Relaxed structures: Pm-3m ScPd3(100) on P42/mnm RuO2(110)

5 cells of ScPd3(100) on 4 of RuO2(110), with [02-1] along [1-12]; the film is strained by +0.8% and −0.8% in the plane and +0.2% along its normal. The learned potential PET-MAD placed the film on the substrate, for up to three pairs of terminations. DFT then relaxed up to 6 Å on each side of the interface, with the rest of the substrate held and the rest of the film rigid, and the same atoms of each slab alone.

The interface (64 O, 45 Pd, 32 Ru and 15 Sc atoms), relaxed in r2SCAN+rVV10:
156
Lattice="6.2205 6.3195 0 -6.2205 6.3195 0 0 0 38.4" pbc="T T F"
O -0.004 0.005 7.62
O -3.115 6.324 7.62
O -0.004 6.324 7.62
O 3.106 6.324 7.62
O -1.554 1.961 8.744
O 1.556 1.961 8.744
O -1.553 4.363 8.743
O 1.558 4.363 8.743
Ru -4.668 6.321 8.712
Ru -1.557 6.321 8.712
Ru 1.553 6.32 8.712
Ru 4.663 6.321 8.712
O -1.554 8.28 8.744
O 1.556 8.28 8.744
O -1.553 10.682 8.743
O 1.558 10.682 8.743
Ru -3.108 3.162 8.888
Ru 0.002 3.162 8.888
Ru 3.112 3.162 8.888
Ru 0.002 9.482 8.888
O 0.002 0.001 10.002
O -3.109 6.321 10.002
O 0.002 6.321 10.002
O 3.112 6.321 10.002
O -0.001 3.159 10.757
O 3.109 3.159 10.757
O -0.001 9.479 10.757
O 3.109 9.479 10.757
Ru 0.001 0.002 11.941
Ru -3.109 6.322 11.941
Ru 0.001 6.322 11.941
Ru 3.112 6.322 11.941
Ru -1.555 3.16 11.971
Ru 1.555 3.16 11.971
O -4.664 5.1 11.958
O -1.553 5.1 11.958
O 1.557 5.1 11.958
O 4.667 5.1 11.958
O -4.664 7.54 11.956
O -1.554 7.54 11.956
O 1.556 7.54 11.956
O 4.667 7.54 11.956
Ru -1.555 9.48 11.971
Ru 1.555 9.48 11.971
O -3.11 3.16 13.191
O 0 3.16 13.191
O 3.11 3.16 13.191
O 0 9.479 13.191
O 0 0 13.892
O -3.11 6.319 13.892
O 0 6.319 13.892
O 3.11 6.319 13.892
O -1.558 1.927 15.115
O 1.556 1.928 15.125
Ru -3.108 3.163 15.095
Ru -0.003 3.155 15.095
O -1.552 4.391 15.115
O 1.551 4.382 15.118
Ru 1.555 6.319 15.109
O -1.556 8.253 15.105
O 1.559 8.256 15.118
Ru -3.109 9.473 15.098
Ru -0.001 9.484 15.098
O -1.554 10.704 15.105
O 1.555 10.71 15.126
Ru -4.665 6.319 15.194
Ru -1.579 6.326 15.151
Ru 4.689 6.312 15.151
O 3.146 6.283 16.303
O -0.036 6.355 16.303
O -3.114 6.331 16.435
O 0.004 12.627 16.435
O -0.012 3.075 17.017
O -3.098 3.244 17.017
O -3.071 9.4 17.029
O -0.039 9.558 17.029
O 1.587 4.962 18.061
O 1.523 7.676 18.061
Ru 1.569 3.097 18.163
Ru -1.555 3.16 18.207
Ru -1.555 9.479 18.232
Ru 1.542 9.542 18.163
Ru 0.186 6.242 18.266
Ru 2.925 6.397 18.266
O -1.454 5.082 18.365
O 4.565 7.556 18.364
O 4.534 5.119 18.54
Ru -3.029 6.291 18.484
Ru 6.14 6.348 18.484
O -1.423 7.519 18.54
O -4.698 5.12 18.556
O -4.632 7.518 18.556
O 3.057 3.257 19.648
O 0.053 9.381 19.649
O 0.072 3.131 19.665
O 3.039 9.508 19.666
Sc 3.59 5.191 20.468
Sc -0.48 7.446 20.468
Sc 1.806 1.935 20.599
Sc 1.307 10.703 20.599
Pd 0.767 5.088 20.75
Pd 2.345 7.551 20.751
Sc -1.554 3.158 20.897
Pd -0.428 0.449 21.047
Pd -2.679 5.868 21.047
Pd -1.549 9.483 21.371
Pd 0.311 2.518 22.888
Pd -3.415 3.801 22.889
Pd 2.688 3.816 22.931
Pd -0.893 5.047 22.927
Pd -4.662 6.32 22.858
Pd 4.008 7.592 22.928
Pd 0.429 8.821 22.931
Pd 1.558 6.318 22.96
Pd -2.189 7.553 23.018
Pd -0.915 11.406 23.023
Pd -0.295 0.654 24.883
Sc -1.552 3.16 24.876
Pd 0.92 4.418 24.908
Pd -2.809 5.666 24.882
Sc 3.412 5.679 24.909
Sc -0.296 6.96 24.909
Sc -4.043 8.211 24.9
Pd 2.197 8.22 24.909
Pd -1.552 9.478 24.854
Sc 0.939 10.747 24.901
Pd 0.314 2.528 26.844
Pd -3.419 3.792 26.844
Pd 2.803 3.791 26.845
Pd -0.93 5.055 26.845
Pd -4.662 6.319 26.845
Pd 1.558 6.319 26.844
Pd -2.175 7.583 26.844
Pd 4.047 7.583 26.845
Pd 0.314 8.847 26.845
Pd -0.93 11.375 26.844
Pd -0.308 0.634 28.805
Pd 0.936 4.425 28.805
Pd -2.796 5.689 28.805
Pd 2.181 8.217 28.805
Pd -1.552 9.481 28.805
Sc -1.551 3.161 28.878
Sc 3.426 5.689 28.878
Sc -0.307 6.952 28.878
Sc -4.039 8.216 28.878
Sc 0.937 10.744 28.878
Pd 0.314 2.529 30.734
Pd -3.418 3.793 30.734
Pd 2.802 3.793 30.736
Pd -0.93 5.057 30.736
Pd -4.662 6.321 30.736
Pd 1.558 6.321 30.734
Pd -2.174 7.585 30.734
Pd 4.046 7.585 30.736
Pd 0.314 8.848 30.736
Pd -0.93 11.377 30.734

The strained slab of Pm-3m ScPd3(100) alone (45 Pd and 15 Sc atoms), relaxed in r2SCAN+rVV10:
60
Lattice="6.2205 6.3195 0 -6.2205 6.3195 0 0 0 23.04" pbc="T T F"
Pd -0.307 0.629 6.62
Pd 0.937 4.42 6.62
Pd -2.795 5.684 6.62
Pd 2.181 8.212 6.62
Pd -1.551 9.476 6.62
Sc -1.551 3.156 6.714
Sc 3.425 5.684 6.714
Sc -0.307 6.948 6.714
Sc -4.039 8.212 6.714
Sc 0.937 10.74 6.714
Pd 0.315 2.524 8.549
Pd -3.417 3.788 8.549
Pd 2.803 3.788 8.548
Pd -0.929 5.052 8.548
Pd -4.661 6.316 8.548
Pd 1.559 6.316 8.549
Pd -2.173 7.58 8.549
Pd 4.047 7.58 8.548
Pd 0.315 8.844 8.548
Pd -0.929 11.372 8.549
Pd -0.307 0.629 10.543
Pd 0.937 4.42 10.543
Pd -2.795 5.684 10.543
Pd 2.181 8.212 10.543
Pd -1.551 9.476 10.543
Sc -1.551 3.156 10.592
Sc 3.425 5.684 10.592
Sc -0.307 6.948 10.592
Sc -4.039 8.212 10.592
Sc 0.937 10.74 10.592
Pd 0.315 2.525 12.508
Pd -3.418 3.788 12.508
Pd 2.804 3.788 12.509
Pd -0.929 5.052 12.509
Pd -4.661 6.316 12.509
Pd 1.559 6.316 12.508
Pd -2.173 7.58 12.508
Pd 4.048 7.58 12.509
Pd 0.315 8.844 12.509
Pd -0.929 11.372 12.508
Pd -0.307 0.63 14.469
Sc -1.55 3.158 14.542
Pd 0.937 4.422 14.469
Pd -2.795 5.686 14.469
Sc 3.427 5.685 14.542
Sc -0.306 6.949 14.542
Sc -4.038 8.213 14.542
Pd 2.182 8.214 14.469
Pd -1.551 9.478 14.469
Sc 0.938 10.741 14.542
Pd 0.315 2.526 16.398
Pd -3.418 3.79 16.398
Pd 2.803 3.79 16.4
Pd -0.929 5.054 16.4
Pd -4.662 6.317 16.4
Pd 1.559 6.318 16.398
Pd -2.173 7.582 16.398
Pd 4.047 7.581 16.4
Pd 0.315 8.845 16.4
Pd -0.929 11.374 16.398
